Relaxed structures from a DFT study of the aqueous cleavage of the In-N bond of In(OH)2(H2O)-NH2 (a cluster model of InN) by HF; 3 further explicit waters

They can include metastable forms and fragments. Learned potentials proposed many of the starting structures.

The reactants' complex (1 F, 13 H, 1 In, 1 N and 6 O atoms, singlet), relaxed in B3LYP-D4 in a continuum of water:
22
pbc="F F F"
O 1.63 -2.221 -0.896
In 0.035 -1.103 -0.126
O -1.604 -2.23 -0.786
O 1.555 0.463 0.629
N 0.266 -1.949 1.969
F 0.05 2.433 1.205
O -0.061 0.278 -1.955
O -0.189 2.86 -1.341
O -1.429 0.389 0.879
H 1.565 -2.257 -1.861
H -2.429 -1.776 -0.561
H 2.193 0.701 -0.062
H 1.077 1.314 0.88
H -0.02 -1.277 2.686
H -0.302 -2.791 2.1
H 1.237 -2.208 2.166
H -0.108 1.262 -1.754
H -0.84 0.079 -2.498
H 0.572 3.363 -1.668
H -0.072 2.807 -0.351
H -0.954 1.261 1.054
H -2.172 0.601 0.291

The products' complex (1 F, 13 H, 1 In, 1 N and 6 O atoms, singlet), relaxed in B3LYP-D4 in a continuum of water:
22
pbc="F F F"
O -2.351 -0.602 3.099
In -1.141 -0.674 1.445
O -0.08 -2.382 0.969
O 0.001 1.057 1.298
N -0.493 -0.049 -2.223
F -2.328 -0.593 -0.258
O 2.54 0.591 0.5
O 1.574 -1.55 -1.018
O -0.016 2.476 -0.994
H -2.674 -1.495 3.298
H -1.325 -0.334 -1.666
H -0.08 1.589 2.105
H -0.666 -0.158 -3.226
H -0.293 0.946 -1.984
H 0.317 -0.638 -1.914
H 2.031 -0.805 -0.565
H 2.8 1.368 -0.018
H 1.627 0.802 0.836
H 1.001 -1.932 -0.3
H -0.066 2.02 -0.11
H 0.402 -2.705 1.747
H -0.782 3.069 -1.018

An intermediate (1 F, 13 H, 1 In, 1 N and 6 O atoms, singlet), relaxed in B3LYP-D4 in a continuum of water:
22
pbc="F F F"
O 2.153 0.26 -0.4
In 0.206 -0.526 -0.685
O -1.852 -1.022 -0.667
O -0.214 0.008 1.555
N 0.879 -2.559 0.1
F 0.466 -0.944 -2.721
O -0.455 1.676 -1.14
O -2.945 1.319 -0.2
O 1.938 1.576 1.849
H 2.397 0.811 -1.159
H -2.104 -1.378 -1.531
H 0.504 0.636 1.847
H -1.051 0.49 1.654
H 0.148 -3.01 0.656
H 1.12 -3.202 -0.659
H -3.677 1.504 -0.807
H -1.39 1.762 -0.808
H 0.072 2.316 -0.634
H 1.707 -2.477 0.697
H -2.663 0.368 -0.391
H 2.612 1.269 2.474
H 2.149 1.121 0.971
